Relaxed structures from a DFT study of the reaction O-H* + Zr(NMe2)4 → O-Zr(NMe2)3* + HNMe2 (first ligand exchange) on hydroxylated β-Ga2O3(010), with 5.8 terminal OH and 5.8 bridging OH per nm²

They can include metastable forms and reference structures, such as a clean host or a free molecule. Learned potentials proposed many of the starting structures, and made any amorphous part.

A slab (Ga48H32O88), relaxed in r2SCAN+rVV10 with the first 64 atoms held:
168
Lattice="11.595 0 0 -2.9132 11.8541 0 0 0 30" pbc="T T F"
H 0.086 2.013 6
H 5.876 2.017 6.003
H 3.481 5.823 6.08
H 9.279 5.826 6.08
H 0.776 6.104 6.14
H 6.575 6.106 6.142
H 3.143 9.469 6.338
H 8.938 9.467 6.337
O 2.661 6.245 6.366
O 8.458 6.245 6.366
O -0.102 5.953 6.536
O 5.697 5.956 6.538
O 8.56 10.249 6.75
O 2.764 10.25 6.752
O -0.211 1.915 6.909
O 5.583 1.913 6.912
H -0.789 7.461 7.334
H 5.008 7.463 7.335
H 4.661 0.448 7.402
H 10.461 0.448 7.402
H -1.98 11.414 7.382
H 3.818 11.414 7.382
H 4.384 3.201 7.571
H 10.173 3.206 7.567
Ga 0.117 4.928 8.009
Ga 5.914 4.929 8.009
Ga 2.827 6.977 7.999
Ga 8.624 6.977 8
O 1.466 0.061 8.066
O 7.262 0.062 8.067
O -1.32 7.886 8.054
O 4.476 7.888 8.054
O 1.3 11.826 8.138
O 7.098 11.827 8.137
O 1.547 3.789 8.156
O 7.344 3.789 8.156
O 4.306 3.982 8.152
O 10.102 3.982 8.155
O 1.374 8.075 8.206
O 7.172 8.075 8.206
Ga 1.709 9.922 8.244
Ga 7.506 9.922 8.244
Ga 1.116 1.959 8.26
Ga 6.912 1.959 8.261
Ga 2.921 4.041 9.534
Ga 8.717 4.042 9.535
Ga 4.236 1.048 9.644
Ga 10.034 1.049 9.644
O 2.686 2.036 9.598
O 8.483 2.036 9.598
O 0.06 5.902 9.586
O 5.857 5.903 9.587
O 2.857 5.961 9.554
O 8.654 5.961 9.554
Ga -0.03 7.827 9.558
Ga 5.768 7.827 9.558
O 0.17 9.834 9.603
O 5.967 9.835 9.604
Ga -1.381 10.825 9.586
Ga 4.416 10.825 9.586
O 2.834 9.941 9.747
O 8.632 9.941 9.747
O 0.026 1.931 9.768
O 5.823 1.93 9.769
O 9.956 3.972 11.028
O -1.292 7.88 11.046
O 4.515 7.886 11.043
O 1.548 3.847 11.124
O 7.332 3.85 11.122
O 4.141 3.984 11.073
Ga -0.019 4.832 11.061
Ga 5.747 4.847 11.078
Ga 2.907 7.004 11.071
Ga 8.699 7.003 11.078
O 1.334 8.01 11.132
O 4.281 0.038 11.18
O 10.066 0.056 11.197
Ga 1.334 1.873 11.217
Ga 7.114 1.863 11.217
O 7.134 8.018 11.15
Ga 1.555 9.985 11.214
Ga 7.353 10 11.22
O -1.402 11.811 11.154
O 4.398 11.815 11.16
Ga 8.768 4.047 12.494
O 2.775 2.043 12.634
Ga 2.977 4.047 12.619
O 0.032 5.889 12.562
O 5.835 5.902 12.586
O 2.824 5.978 12.591
O 8.598 5.957 12.602
Ga -0.109 7.805 12.562
Ga 5.689 7.827 12.57
O 0.098 9.788 12.646
Ga 4.339 1.05 12.725
Ga 10.148 1.074 12.742
O 0.172 1.919 12.737
O 5.948 1.927 12.732
O 8.558 2.071 12.68
O 5.911 9.816 12.663
O 2.73 9.926 12.739
Ga -1.462 10.809 12.709
Ga 4.331 10.813 12.717
O 8.508 9.959 12.761
O 10.044 4.019 13.969
O -1.382 7.79 14.037
O 4.432 7.872 14.028
O 1.619 3.899 14.112
O 7.337 3.907 14.132
O 4.182 4.031 14.117
Ga 0.07 4.857 14.073
Ga 5.75 4.903 14.116
Ga 2.842 6.982 14.127
O 1.269 7.952 14.142
Ga 1.444 1.883 14.234
Ga 7.165 1.894 14.247
Ga 8.614 6.941 14.164
O 7.087 7.952 14.194
Ga 1.468 9.94 14.234
O 1.389 11.853 14.232
O 10.085 0.1 14.305
Ga 7.269 10 14.256
O -1.423 11.806 14.262
O 4.392 11.85 14.264
Ga 8.808 4.051 15.328
Ga -0.242 7.805 15.526
Ga 5.553 7.865 15.54
O 0.064 2.124 15.627
O 2.824 2.091 15.553
O 0.103 5.894 15.603
O 5.956 5.957 15.626
O 0.064 9.658 15.598
O 5.876 9.724 15.582
O 5.856 1.96 15.666
O 8.638 2.285 15.737
Ga 3.004 4.002 15.73
O 8.745 5.847 15.746
O 2.916 6.007 15.682
O 2.779 9.897 15.738
Ga 4.243 1.003 15.794
O 8.563 9.906 15.767
Ga -1.362 10.794 15.816
Ga 4.424 10.814 15.812
Ga 10.098 1.14 15.853
H 5.673 2.797 16.155
H 0.48 2.684 16.33
H 0.657 5.408 16.284
H 5.473 5.474 16.342
H 9.362 6.403 16.396
H 3.436 6.507 16.367
H 2.243 10.319 16.456
H 8.038 10.352 16.474
O 4.578 4.021 16.841
O 1.442 4.072 16.889
O -1.387 7.465 16.975
O 4.569 7.573 17.077
O 10.3 0.082 17.301
H -1.888 8.231 17.273
O 1.561 11.818 17.258
O -1.213 11.547 17.441
O 4.621 11.578 17.425
H 4.241 8.368 17.507
H 0.857 0.054 17.744
H 6.725 0.166 17.71
H 0.693 11.674 17.672
H 6.504 11.774 17.681
H 4.432 3.961 17.788
H 1.65 4.08 17.827

A slab (C6Ga48H49N3O88Zr), relaxed in r2SCAN+rVV10 with the first 64 atoms held:
195
Lattice="11.595 0 0 -2.9132 11.8541 0 0 0 30" pbc="T T F"
H 0.086 2.013 6
H 5.876 2.017 6.003
H 3.481 5.823 6.08
H 9.279 5.826 6.08
H 0.776 6.104 6.14
H 6.575 6.106 6.142
H 3.143 9.469 6.338
H 8.938 9.467 6.337
O 2.661 6.245 6.365
O 8.458 6.245 6.366
O -0.102 5.953 6.536
O 5.697 5.956 6.537
O 2.764 10.25 6.752
O 8.56 10.249 6.75
O -0.211 1.915 6.909
O 5.583 1.913 6.912
H -0.789 7.461 7.335
H 5.008 7.463 7.335
H 4.661 0.448 7.402
H 10.461 0.448 7.402
H -1.98 11.414 7.382
H 3.818 11.414 7.382
H 4.384 3.201 7.571
H 10.173 3.206 7.567
Ga 0.117 4.928 8.009
Ga 5.914 4.929 8.009
Ga 2.827 6.977 7.999
Ga 8.624 6.977 8
O 1.466 0.061 8.066
O 7.263 0.061 8.067
O -1.32 7.886 8.054
O 4.477 7.888 8.054
O 1.3 11.826 8.139
O 7.098 11.827 8.137
O 1.547 3.789 8.156
O 7.344 3.789 8.156
O 4.306 3.982 8.152
O 10.102 3.982 8.155
O 1.374 8.075 8.207
O 7.172 8.075 8.207
Ga 1.709 9.922 8.244
Ga 7.506 9.922 8.243
Ga 1.116 1.959 8.26
Ga 6.912 1.959 8.261
Ga 2.921 4.041 9.534
Ga 8.717 4.042 9.535
Ga 4.236 1.048 9.645
Ga 10.034 1.049 9.644
O 2.686 2.036 9.598
O 8.483 2.036 9.598
O 0.06 5.902 9.586
O 5.857 5.903 9.587
O 2.857 5.961 9.554
O 8.654 5.961 9.555
Ga -0.029 7.827 9.558
Ga 5.768 7.827 9.558
O 0.17 9.835 9.603
O 5.967 9.835 9.604
Ga -1.381 10.825 9.586
Ga 4.416 10.825 9.586
O 2.834 9.941 9.747
O 8.632 9.941 9.747
O 0.026 1.931 9.768
O 5.823 1.93 9.769
O 4.15 3.976 11.048
O -1.297 7.868 11.046
O 4.511 7.884 11.041
O 1.54 3.851 11.129
O 7.343 3.853 11.131
O 9.946 3.992 11.053
Ga -0.035 4.848 11.077
Ga 5.762 4.834 11.068
Ga 2.902 7.014 11.061
Ga 8.694 6.978 11.107
O 1.329 8.012 11.14
O 7.131 8.004 11.139
O -1.402 11.82 11.149
O 4.273 0.047 11.187
O 10.076 0.042 11.184
Ga 1.326 1.875 11.211
Ga 7.133 1.871 11.217
Ga 1.547 9.989 11.212
Ga 7.352 9.983 11.209
O 4.399 11.813 11.156
O 2.776 2.068 12.65
O 8.575 2.061 12.643
Ga 2.978 4.054 12.556
Ga 8.782 4.053 12.57
O 0.048 5.897 12.589
O 5.844 5.892 12.572
O 2.812 5.966 12.575
O 8.618 5.966 12.649
Ga -0.14 7.812 12.568
Ga 5.695 7.804 12.563
O 0.093 9.792 12.638
Ga 4.358 1.077 12.72
Ga 10.145 1.056 12.726
O 0.158 1.938 12.733
O 5.972 1.932 12.737
O 5.9 9.79 12.65
O 2.712 9.949 12.743
O 8.513 9.924 12.737
Ga -1.474 10.801 12.69
Ga 4.332 10.804 12.707
O 4.276 4.035 14.011
O 10.078 3.985 14.022
O 4.394 7.835 14.003
Ga 0.053 4.871 14.113
Ga 5.877 4.901 14.104
Ga 2.809 6.962 14.109
O -1.397 7.817 14.058
O 10.087 0.016 14.247
O 4.284 0.062 14.249
Ga 1.415 1.902 14.213
Ga 7.221 1.888 14.243
O 1.634 3.916 14.155
O 7.415 3.9 14.17
O 7.052 7.922 14.184
O 1.28 7.984 14.168
Ga 7.249 9.933 14.222
Ga 1.463 9.996 14.229
O -1.425 11.835 14.219
Ga 8.613 6.903 14.272
O 4.371 11.822 14.251
Ga 3.188 3.991 15.514
Ga 8.956 4.018 15.519
Ga 5.489 7.85 15.531
Ga -0.228 7.884 15.498
O 0.05 9.756 15.547
O 5.832 1.973 15.648
O 8.615 2.14 15.569
O 2.768 2.16 15.625
O 0.127 5.944 15.628
O 5.886 5.956 15.639
O 5.84 9.693 15.586
O 0.08 2 15.67
O 2.755 5.899 15.683
O 8.574 9.837 15.702
Ga 4.214 1.048 15.817
Ga 10.052 1.037 15.796
O 8.744 5.891 15.793
O 2.747 9.941 15.771
Ga -1.416 10.824 15.766
Ga 4.415 10.828 15.816
H 1.031 5.85 15.993
H 5.845 2.709 16.281
H 3.332 6.463 16.336
H 5.435 5.45 16.362
H 0.619 1.822 16.458
H 8.043 10.119 16.472
H 2.206 10.385 16.472
O 4.465 4.076 16.883
O 4.235 7.537 16.898
O 9.882 4.074 17.144
H 3.731 8.318 17.15
O -0.89 7.717 17.209
O 4.406 0.009 17.281
O 10.281 0.09 17.318
O -1.366 11.724 17.331
O 4.619 11.597 17.427
H -1.096 8.556 17.632
H 6.731 0.187 17.727
H 7.659 3.177 17.667
H 9.873 3.301 17.715
H 0.627 11.731 17.7
H -2.254 11.763 17.722
H 6.49 11.782 17.709
H 4.148 4.142 17.788
H 6.481 7.262 17.919
H 6.78 9.026 17.905
Zr 9.256 6.083 17.998
H 0.828 6.56 18.277
C 6.936 8.09 18.47
C 7.342 3.543 18.646
H 0.978 4.805 18.557
H 6.249 3.414 18.698
N 8.325 7.812 18.722
N 7.722 4.92 18.892
C 0.627 5.764 18.994
H 8.907 9.823 19.088
N -0.775 5.718 19.339
H 7.765 2.852 19.398
H 6.348 8.197 19.397
C 8.916 8.825 19.563
H -1.644 8.569 19.81
H 1.249 5.949 19.883
H 5.937 5.354 19.962
H -0.69 3.743 20.13
C 7.032 5.344 20.099
C -0.971 4.773 20.422
H 7.351 6.339 20.404
H 8.372 8.937 20.516
H 9.584 4.754 20.746
H 7.234 4.653 20.934
H -0.347 5.032 21.29

A slab (C6Ga48H49N3O88Zr), relaxed in r2SCAN+rVV10 with the first 64 atoms held:
195
Lattice="11.595 0 0 -2.9132 11.8541 0 0 0 30" pbc="T T F"
H 0.086 2.013 6
H 5.876 2.017 6.003
H 3.481 5.823 6.08
H 9.279 5.826 6.08
H 0.776 6.104 6.14
H 6.575 6.106 6.142
H 3.143 9.469 6.338
H 8.938 9.467 6.337
O 2.661 6.245 6.365
O 8.458 6.245 6.366
O -0.102 5.953 6.536
O 5.697 5.956 6.537
O 2.764 10.25 6.752
O 8.56 10.249 6.75
O -0.211 1.915 6.909
O 5.583 1.913 6.912
H -0.789 7.461 7.335
H 5.008 7.463 7.335
H 4.661 0.448 7.402
H 10.461 0.448 7.402
H -1.98 11.414 7.382
H 3.818 11.414 7.382
H 4.384 3.201 7.571
H 10.173 3.206 7.567
Ga 0.117 4.928 8.009
Ga 5.914 4.929 8.009
Ga 2.827 6.977 7.999
Ga 8.624 6.977 8
O 1.466 0.061 8.066
O 7.263 0.061 8.067
O -1.32 7.886 8.054
O 4.477 7.888 8.054
O 1.3 11.826 8.139
O 7.098 11.827 8.137
O 1.547 3.789 8.156
O 7.344 3.789 8.156
O 4.306 3.982 8.152
O 10.102 3.982 8.155
O 1.374 8.075 8.207
O 7.172 8.075 8.207
Ga 1.709 9.922 8.244
Ga 7.506 9.922 8.243
Ga 1.116 1.959 8.26
Ga 6.912 1.959 8.261
Ga 2.921 4.041 9.534
Ga 8.717 4.042 9.535
Ga 4.236 1.048 9.645
Ga 10.034 1.049 9.644
O 2.686 2.036 9.598
O 8.483 2.036 9.598
O 0.06 5.902 9.586
O 5.857 5.903 9.587
O 2.857 5.961 9.554
O 8.654 5.961 9.555
Ga -0.029 7.827 9.558
Ga 5.768 7.827 9.558
O 0.17 9.835 9.603
O 5.967 9.835 9.604
Ga -1.381 10.825 9.586
Ga 4.416 10.825 9.586
O 2.834 9.941 9.747
O 8.632 9.941 9.747
O 0.026 1.931 9.768
O 5.823 1.93 9.769
O 4.151 3.974 11.046
O -1.296 7.869 11.046
O 4.511 7.885 11.039
O 1.54 3.849 11.127
O 7.342 3.852 11.132
O 9.945 3.991 11.055
Ga -0.035 4.846 11.074
Ga 5.763 4.834 11.069
Ga 2.902 7.015 11.059
Ga 8.695 6.978 11.107
O 1.329 8.014 11.14
O 7.131 8.005 11.138
O -1.403 11.819 11.149
O 4.273 0.047 11.187
O 10.075 0.043 11.185
Ga 1.327 1.873 11.211
Ga 7.132 1.872 11.218
Ga 1.547 9.989 11.214
Ga 7.351 9.985 11.208
O 4.399 11.814 11.157
O 2.777 2.063 12.648
O 8.576 2.062 12.646
Ga 2.98 4.05 12.554
Ga 8.781 4.054 12.575
O 0.047 5.897 12.583
O 5.843 5.893 12.572
O 2.812 5.963 12.569
O 8.617 5.967 12.648
Ga -0.141 7.812 12.571
Ga 5.696 7.806 12.56
O 0.091 9.793 12.641
O 5.898 9.794 12.649
Ga 4.36 1.073 12.722
Ga 10.145 1.056 12.728
O 0.159 1.936 12.734
O 5.974 1.93 12.74
O 8.511 9.925 12.736
O 2.71 9.953 12.747
Ga -1.476 10.801 12.691
Ga 4.33 10.808 12.71
O 4.28 4.032 14.007
O 10.078 3.987 14.027
O 4.388 7.841 13.992
O 1.637 3.911 14.148
Ga 0.056 4.868 14.103
Ga 5.879 4.903 14.105
Ga 2.805 6.966 14.097
O -1.401 7.816 14.058
Ga 1.416 1.896 14.213
Ga 7.228 1.894 14.246
O 7.416 3.902 14.172
O 7.046 7.925 14.18
O 1.276 7.987 14.167
Ga 7.246 9.936 14.22
Ga 1.458 9.991 14.234
O -1.425 11.828 14.223
O 10.086 0.019 14.251
O 4.282 0.058 14.252
Ga 8.607 6.905 14.271
O 4.375 11.828 14.254
Ga 3.188 3.99 15.505
Ga 8.967 4.03 15.533
Ga -0.244 7.871 15.508
Ga 5.477 7.854 15.522
O 2.77 2.158 15.62
O 8.624 2.154 15.579
O 0.151 5.941 15.611
O 5.875 5.963 15.639
O 0.048 9.744 15.562
O 5.836 9.694 15.584
O 0.086 2.003 15.678
O 5.837 1.971 15.651
O 2.754 5.899 15.669
O 8.572 9.829 15.698
Ga 4.216 1.049 15.817
Ga 10.056 1.041 15.8
O 8.727 5.896 15.793
O 2.746 9.946 15.778
Ga -1.418 10.814 15.771
Ga 4.415 10.834 15.818
H 1.078 5.873 15.928
H 5.863 2.698 16.294
H 3.329 6.475 16.323
H 5.433 5.456 16.365
H 0.633 1.789 16.453
H 8.043 10.09 16.475
H 2.204 10.393 16.476
O 4.451 4.082 16.882
O 4.203 7.551 16.877
H 3.675 8.331 17.078
O 9.877 4.124 17.175
O -0.924 7.67 17.204
O 4.401 0.012 17.284
O 10.282 0.098 17.325
O -1.378 11.744 17.321
O 4.625 11.599 17.43
H 7.659 3.16 17.642
H 6.742 0.199 17.731
H 9.913 3.35 17.743
H -1.007 8.49 17.701
H 0.62 11.739 17.7
H -2.265 11.766 17.715
H 6.49 11.79 17.713
H 4.13 4.154 17.786
H 6.723 9.083 17.887
Zr 9.131 6.096 18.033
H 6.344 7.339 17.987
H 0.597 5.799 18.199
C 6.845 8.169 18.493
H 6.177 3.333 18.581
C 7.262 3.523 18.592
N 8.223 7.84 18.746
N 7.554 4.922 18.837
H 8.91 9.835 18.999
C 0.379 5.716 19.265
H 7.675 2.868 19.379
H 6.273 8.348 19.42
N -1.031 5.888 19.509
C 8.864 8.867 19.532
H 0.734 4.728 19.606
H 5.689 5.27 19.793
H 0.984 6.471 19.793
H -1.713 8.572 19.8
C 6.774 5.326 19.993
H 7.01 6.346 20.291
H 8.321 9.064 20.471
H 6.966 4.668 20.855
C -1.351 5.719 20.909
H 9.184 5.9 21.09
H -1.116 4.705 21.27
H -0.78 6.423 21.536

A slab (C6Ga48H49N3O88Zr), relaxed in r2SCAN+rVV10 with the first 64 atoms held:
195
Lattice="11.595 0 0 -2.9132 11.8541 0 0 0 30" pbc="T T F"
H 0.086 2.013 6
H 5.876 2.017 6.003
H 3.481 5.823 6.08
H 9.279 5.826 6.08
H 0.776 6.104 6.14
H 6.575 6.106 6.142
H 3.143 9.469 6.338
H 8.938 9.467 6.337
O 2.661 6.245 6.365
O 8.458 6.245 6.366
O -0.102 5.953 6.536
O 5.697 5.956 6.537
O 2.764 10.25 6.752
O 8.56 10.249 6.75
O -0.211 1.915 6.909
O 5.583 1.913 6.912
H -0.789 7.461 7.335
H 5.008 7.463 7.335
H 4.661 0.448 7.402
H 10.461 0.448 7.402
H -1.98 11.414 7.382
H 3.818 11.414 7.382
H 4.384 3.201 7.571
H 10.173 3.206 7.567
Ga 0.117 4.928 8.009
Ga 5.914 4.929 8.009
Ga 2.827 6.977 7.999
Ga 8.624 6.977 8
O 1.466 0.061 8.066
O 7.263 0.061 8.067
O -1.32 7.886 8.054
O 4.477 7.888 8.054
O 1.3 11.826 8.139
O 7.098 11.827 8.137
O 1.547 3.789 8.156
O 7.344 3.789 8.156
O 4.306 3.982 8.152
O 10.102 3.982 8.155
O 1.374 8.075 8.207
O 7.172 8.075 8.207
Ga 1.709 9.922 8.244
Ga 7.506 9.922 8.243
Ga 1.116 1.959 8.26
Ga 6.912 1.959 8.261
Ga 2.921 4.041 9.534
Ga 8.717 4.042 9.535
Ga 4.236 1.048 9.645
Ga 10.034 1.049 9.644
O 2.686 2.036 9.598
O 8.483 2.036 9.598
O 0.06 5.902 9.586
O 5.857 5.903 9.587
O 2.857 5.961 9.554
O 8.654 5.961 9.555
Ga -0.029 7.827 9.558
Ga 5.768 7.827 9.558
O 0.17 9.835 9.603
O 5.967 9.835 9.604
Ga -1.381 10.825 9.586
Ga 4.416 10.825 9.586
O 2.834 9.941 9.747
O 8.632 9.941 9.747
O 0.026 1.931 9.768
O 5.823 1.93 9.769
O 4.154 3.971 11.043
O -1.299 7.871 11.046
O 4.508 7.885 11.037
O 1.541 3.846 11.126
O 7.343 3.853 11.133
O 9.947 3.99 11.051
Ga -0.031 4.843 11.069
Ga 5.762 4.836 11.069
Ga 2.901 7.011 11.065
Ga 8.692 6.981 11.105
O 1.329 8.014 11.144
O 7.129 8.008 11.139
O 4.275 0.042 11.185
O 10.074 0.046 11.185
Ga 1.33 1.87 11.211
Ga 7.131 1.87 11.219
Ga 1.551 9.986 11.216
Ga 7.349 9.987 11.208
O -1.402 11.816 11.151
O 4.398 11.813 11.158
O 2.781 2.05 12.643
Ga 2.989 4.041 12.554
Ga 8.781 4.056 12.565
O 0.053 5.9 12.575
O 5.843 5.898 12.57
O 2.816 5.955 12.572
O 8.618 5.971 12.649
Ga -0.149 7.814 12.574
Ga 5.687 7.813 12.56
O 5.895 9.802 12.647
Ga 4.364 1.063 12.723
Ga 10.146 1.059 12.727
O 0.165 1.929 12.739
O 5.976 1.923 12.741
O 8.576 2.064 12.651
O 0.092 9.789 12.652
O 8.507 9.934 12.738
Ga -1.476 10.801 12.694
Ga 4.326 10.814 12.715
O 2.707 9.953 12.755
O 4.295 4 13.999
O 10.084 3.985 14.008
O 4.373 7.854 13.984
O 1.648 3.894 14.126
Ga 0.08 4.852 14.074
Ga 5.871 4.907 14.102
Ga 2.803 6.942 14.116
O -1.409 7.834 14.064
Ga 1.427 1.892 14.214
O 7.415 3.906 14.167
O 7.038 7.935 14.174
O 1.264 7.957 14.179
Ga 7.241 9.944 14.219
Ga 1.454 9.977 14.242
O -1.42 11.821 14.233
O 4.28 0.047 14.254
O 10.084 0.032 14.255
Ga 7.231 1.905 14.252
Ga 8.601 6.921 14.266
O 4.379 11.841 14.259
Ga 3.196 3.997 15.505
Ga 8.963 4.059 15.503
Ga -0.228 7.834 15.511
Ga 5.459 7.866 15.512
O 2.78 2.162 15.62
O 8.644 2.194 15.606
O 0.109 5.911 15.581
O 2.824 5.87 15.644
O 5.868 5.974 15.628
O 0.054 9.715 15.591
O 5.832 9.706 15.577
O 0.109 1.995 15.713
O 5.857 1.958 15.662
O 8.558 9.842 15.71
Ga 4.226 1.051 15.81
Ga 10.063 1.054 15.803
O 8.665 5.909 15.8
O 2.746 9.949 15.779
Ga -1.411 10.79 15.772
Ga 4.412 10.841 15.819
H 5.813 2.736 16.247
H -0.35 5.43 16.303
H 3.35 6.421 16.319
H 0.673 1.67 16.441
H 5.439 5.461 16.357
H 8.025 10.172 16.461
H 2.203 10.392 16.479
O 4.51 4.042 16.857
O 4.235 7.581 16.9
O 10.077 4.31 17.049
H 3.689 8.354 17.085
O -0.973 7.613 17.19
O 4.393 0.018 17.283
O 10.271 0.075 17.311
O -1.399 11.769 17.299
O 4.624 11.61 17.43
H 10.42 3.574 17.564
H 6.758 0.248 17.71
H -0.958 8.399 17.745
H -2.277 11.745 17.712
H 0.609 11.751 17.694
H 6.473 11.783 17.695
H 8.059 3.017 17.815
H 4.224 4.05 17.775
H 6.392 7.466 17.892
H 6.844 9.192 17.871
Zr 9.019 6.133 18.05
H 0.598 6.008 18.336
H 6.387 3.088 18.374
C 6.877 8.264 18.463
C 7.419 3.401 18.609
N 7.514 4.84 18.77
N 8.212 7.871 18.835
H 8.992 9.821 19.124
C 0.289 5.723 19.343
H 6.227 8.435 19.337
H 7.694 2.872 19.536
H 0.618 4.683 19.522
H 5.516 5.051 19.461
N -1.135 5.876 19.515
C 8.85 8.866 19.662
C 6.556 5.232 19.787
H 6.648 6.287 20.037
H -1.769 8.509 19.999
H 0.852 6.352 20.051
H 8.25 9.102 20.554
H 6.696 4.65 20.712
C 10.061 5.552 20.87
H 8.994 5.726 21.013
H 10.267 4.5 21.125
H -0.992 6.172 21.601

A slab (C6Ga48H49N3O88Zr), relaxed in r2SCAN+rVV10 with the first 64 atoms held:
195
Lattice="11.595 0 0 -2.9132 11.8541 0 0 0 30" pbc="T T F"
H 0.086 2.013 6
H 5.876 2.017 6.003
H 3.481 5.823 6.08
H 9.279 5.826 6.08
H 0.776 6.104 6.14
H 6.575 6.106 6.142
H 3.143 9.469 6.338
H 8.938 9.467 6.337
O 2.661 6.245 6.366
O 8.458 6.245 6.366
O -0.102 5.953 6.536
O 5.697 5.956 6.538
O 8.56 10.249 6.75
O 2.764 10.25 6.752
O -0.211 1.915 6.909
O 5.583 1.913 6.912
H -0.789 7.461 7.334
H 5.008 7.463 7.335
H 4.661 0.448 7.402
H 10.461 0.448 7.402
H -1.98 11.414 7.382
H 3.818 11.414 7.382
H 4.384 3.201 7.571
H 10.173 3.206 7.567
Ga 0.117 4.928 8.009
Ga 5.914 4.929 8.009
Ga 2.827 6.977 7.999
Ga 8.624 6.977 8
O 1.466 0.061 8.066
O 7.262 0.062 8.067
O -1.32 7.886 8.054
O 4.476 7.888 8.054
O 1.3 11.826 8.138
O 7.098 11.827 8.137
O 1.547 3.789 8.156
O 7.344 3.789 8.156
O 4.306 3.982 8.152
O 10.102 3.982 8.155
O 1.374 8.075 8.206
O 7.172 8.075 8.206
Ga 1.709 9.922 8.244
Ga 7.506 9.922 8.244
Ga 1.116 1.959 8.26
Ga 6.912 1.959 8.261
Ga 2.921 4.041 9.534
Ga 8.717 4.042 9.535
Ga 4.236 1.048 9.644
Ga 10.034 1.049 9.644
O 2.686 2.036 9.598
O 8.483 2.036 9.598
O 0.06 5.902 9.586
O 5.857 5.903 9.587
O 2.857 5.961 9.554
O 8.654 5.961 9.554
Ga -0.03 7.827 9.558
Ga 5.768 7.827 9.558
O 0.17 9.834 9.603
O 5.967 9.835 9.604
Ga -1.381 10.825 9.586
Ga 4.416 10.825 9.586
O 2.834 9.941 9.747
O 8.632 9.941 9.747
O 0.026 1.931 9.768
O 5.823 1.93 9.769
O -1.295 7.862 11.041
O 4.512 7.877 11.044
O 1.534 3.866 11.136
O 7.347 3.852 11.137
O 4.145 3.98 11.05
O 9.937 3.998 11.081
Ga 5.767 4.828 11.064
Ga -0.048 4.86 11.099
Ga 2.901 7.014 11.056
Ga 8.696 6.97 11.106
O 1.327 8.008 11.131
O 7.131 7.99 11.137
O -1.404 11.825 11.147
O 10.076 0.036 11.179
O 4.271 0.061 11.19
Ga 1.319 1.881 11.212
Ga 7.136 1.882 11.215
Ga 1.542 9.999 11.198
Ga 7.352 9.976 11.207
O 4.404 11.819 11.151
Ga 2.961 4.068 12.55
Ga 8.79 4.05 12.636
O 0.022 5.89 12.634
O 5.83 5.868 12.582
O 2.795 5.976 12.579
O 8.619 5.966 12.65
Ga -0.127 7.816 12.552
Ga 5.701 7.781 12.56
O 0.101 9.812 12.612
O 5.911 9.763 12.643
Ga 4.346 1.11 12.711
Ga 10.153 1.055 12.719
O 0.154 1.949 12.724
O 5.967 1.957 12.738
O 2.755 2.094 12.653
O 8.576 2.052 12.65
O 2.727 9.943 12.709
O 8.522 9.902 12.722
Ga -1.478 10.798 12.683
Ga 4.352 10.789 12.685
O 4.208 4.036 14.027
O -1.403 7.882 14.025
O 4.408 7.852 14.009
O 9.996 3.996 14.138
Ga 5.848 4.827 14.091
Ga 2.81 7.008 14.089
O 1.271 8.014 14.115
O 4.309 0.092 14.234
Ga 1.397 1.892 14.23
Ga 7.243 1.87 14.22
O 7.41 3.885 14.194
Ga -0.044 4.898 14.192
O 7.077 7.899 14.204
Ga 7.271 9.907 14.217
Ga 1.484 10.037 14.176
O -1.431 11.834 14.209
O 4.38 11.797 14.23
O 7.162 11.827 14.203
O 1.549 3.938 14.255
Ga 8.652 6.893 14.262
Ga -0.219 8.003 15.436
Ga 3.097 3.991 15.523
Ga 5.525 7.825 15.521
O 0.092 9.83 15.511
O 0.057 1.86 15.625
O 2.785 2.129 15.585
O 8.593 2.062 15.598
O 5.843 5.907 15.596
O 5.865 9.677 15.595
O 5.87 2.025 15.65
O 2.709 5.996 15.677
O 0.108 6.08 15.69
O 2.759 9.884 15.706
O 8.579 9.891 15.71
Ga 10.027 0.953 15.766
Ga 4.255 1.077 15.813
Ga 8.821 3.966 15.75
O 8.907 5.934 15.792
Ga 4.416 10.784 15.781
Ga -1.4 10.864 15.772
H -0.089 2.75 16.033
H 1.051 6 15.978
H 5.335 5.447 16.307
H 3.302 6.479 16.337
H 2.22 10.305 16.415
H 6.365 2.035 16.481
H 8.043 10.257 16.451
O -0.918 3.929 16.792
O 4.206 4.153 16.978
O 4.426 7.507 16.998
O -0.973 7.893 17.144
O 4.485 0.033 17.274
O 7.314 11.823 17.276
H 4.075 8.299 17.416
O 4.479 11.591 17.394
O -1.215 11.436 17.47
H 10.593 3.348 17.557
H 6.89 5.731 17.64
H -1.103 8.703 17.648
N 8.314 4.181 17.714
Zr 9.995 5.883 17.684
H 0.698 11.721 17.671
H 3.582 11.739 17.731
H 6.443 11.663 17.674
H 0.899 0.026 17.779
H 3.778 4.471 17.778
H 8.06 8.107 17.767
H 1.083 3.935 17.927
H 6.195 4.114 17.855
C 7.035 4.766 18.115
H 9.346 2.371 18.261
H 7.617 2.29 18.415
C 8.472 2.971 18.527
H 2.142 5.254 18.483
C 1.235 4.667 18.722
C 8.024 7.894 18.842
N 0.099 5.545 18.875
H 6.977 7.655 19.091
H 7.015 4.921 19.2
N 8.924 6.813 19.187
H 8.278 8.828 19.369
H 1.351 7.128 19.521
H 8.548 3.23 19.59
H 1.463 4.119 19.649
C 0.456 6.572 19.847
H -0.353 7.287 19.98
C 8.825 6.46 20.582
H 9.496 5.631 20.816
H 0.693 6.133 20.827
H 7.803 6.16 20.862
H 9.094 7.306 21.234
